Relaxed surfaces of Zr3ON (C2/m)

Miller indices refer to the conventional cell with roughly a = 5.6 Å, b = 9.7 Å, c = 5.6 Å, beta = 109.5°. A slab's termination, or an adsorbate's site, needn't be the most stable one. Unless it was free, the lattice is the bulk crystal's, which may come from another functional.

A (131) slab (8 N, 8 O and 24 Zr atoms), relaxed in RPBE:
40
Lattice="7.2968 0 0 -2.9556 8.802 0 0 0 22.0385" pbc="T T F"
O 5.508 1.835 7.367
N 4.034 6.249 7.403
O 1.064 7.699 7.433
N 2.547 3.309 7.456
Zr 4.684 4.069 7.619
Zr 3.288 8.388 7.633
Zr 3.381 1.208 7.719
Zr 0.372 2.583 7.708
Zr 1.984 5.492 7.69
Zr -1.145 6.951 7.698
Zr 2.624 3.304 9.822
Zr 1.081 7.74 9.807
Zr 1.17 0.352 9.862
N 3.329 1.12 9.896
Zr 5.507 1.831 9.893
O 0.439 2.598 9.902
Zr -0.375 4.806 9.928
O 1.833 5.51 9.902
Zr 4.047 6.275 9.856
N -1.065 6.981 9.862
O 1.103 0.372 12.137
Zr 3.333 1.139 12.146
N 5.511 1.85 12.143
O 4.05 6.262 12.136
Zr -1.038 6.966 12.11
Zr 0.372 2.618 12.177
Zr 4.803 4.032 12.232
N -0.348 4.791 12.177
Zr 1.836 5.497 12.182
Zr 3.259 8.468 12.217
Zr 1.17 0.388 14.331
Zr 5.458 1.762 14.32
Zr -0.268 4.821 14.34
Zr 3.899 6.28 14.349
Zr 2.595 3.385 14.405
Zr 1.2 7.703 14.42
O 4.82 4.073 14.605
N 1.85 5.523 14.636
N 3.336 8.463 14.582
O 3.331 1.135 14.672

A (131) slab with H added as an adsorbate (1 H, 8 N, 8 O and 24 Zr atoms), relaxed in RPBE with the first 20 atoms held:
41
Lattice="7.2968 0 0 -2.9556 8.802 0 0 0 22.0385" pbc="T T F"
O 5.508 1.835 6.117
N 2.547 3.309 6.206
N 4.034 6.249 6.153
O 1.064 7.699 6.183
Zr 4.684 4.069 6.369
Zr 1.984 5.492 6.44
Zr -1.145 6.951 6.448
Zr 3.288 8.388 6.383
Zr 3.381 1.208 6.469
Zr 0.372 2.583 6.458
Zr 1.17 0.352 8.612
N 3.329 1.12 8.646
Zr 5.507 1.831 8.643
Zr 2.624 3.304 8.572
Zr 4.047 6.275 8.606
N -1.065 6.981 8.612
Zr 1.081 7.74 8.557
O 0.439 2.598 8.652
Zr -0.375 4.806 8.678
O 1.833 5.51 8.652
O 1.102 0.365 10.886
Zr 3.342 1.145 10.889
N 5.515 1.851 10.898
Zr 0.377 2.613 10.928
N -0.347 4.788 10.923
Zr 1.844 5.493 10.926
O 4.06 6.266 10.891
Zr -1.02 6.972 10.874
Zr 4.804 4.028 10.979
Zr 3.255 8.467 10.962
Zr 1.175 0.384 13.07
Zr 5.469 1.764 13.072
Zr 2.592 3.377 13.149
Zr -0.261 4.815 13.078
Zr 3.904 6.275 13.094
H -1.102 6.983 13.077
Zr 1.201 7.704 13.163
N 3.347 8.464 13.331
O 3.339 1.14 13.42
O 4.834 4.075 13.351
N 1.859 5.518 13.386

A (131) slab with H added as an adsorbate (1 H, 8 N, 8 O and 24 Zr atoms), relaxed in RPBE with the first 20 atoms held:
41
Lattice="7.2968 0 0 -2.9556 8.802 0 0 0 22.0385" pbc="T T F"
O 5.508 1.835 6.117
N 2.547 3.309 6.206
N 4.034 6.249 6.153
O 1.064 7.699 6.183
Zr 4.684 4.069 6.369
Zr 1.984 5.492 6.44
Zr -1.145 6.951 6.448
Zr 3.288 8.388 6.383
Zr 3.381 1.208 6.469
Zr 0.372 2.583 6.458
Zr 1.17 0.352 8.612
N 3.329 1.12 8.646
Zr 5.507 1.831 8.643
Zr 2.624 3.304 8.572
Zr 4.047 6.275 8.606
N -1.065 6.981 8.612
Zr 1.081 7.74 8.557
O 0.439 2.598 8.652
Zr -0.375 4.806 8.678
O 1.833 5.51 8.652
O 1.128 0.382 10.923
Zr 3.355 1.116 10.899
N 5.514 1.844 10.902
Zr 0.371 2.612 10.927
N -0.355 4.791 10.919
Zr 1.822 5.516 10.939
O 4.045 6.256 10.876
Zr -1.045 6.971 10.86
Zr 4.799 4.03 10.965
Zr 3.29 8.468 10.972
Zr 1.244 0.27 13.145
Zr 5.5 1.756 13.071
Zr 2.574 3.376 13.133
Zr -0.283 4.825 13.071
Zr 3.857 6.255 13.068
O 4.802 4.071 13.339
Zr 1.174 7.726 13.255
N 3.349 8.439 13.337
O 3.395 1.232 13.352
N 1.805 5.511 13.395
H -0.575 7.832 14.409
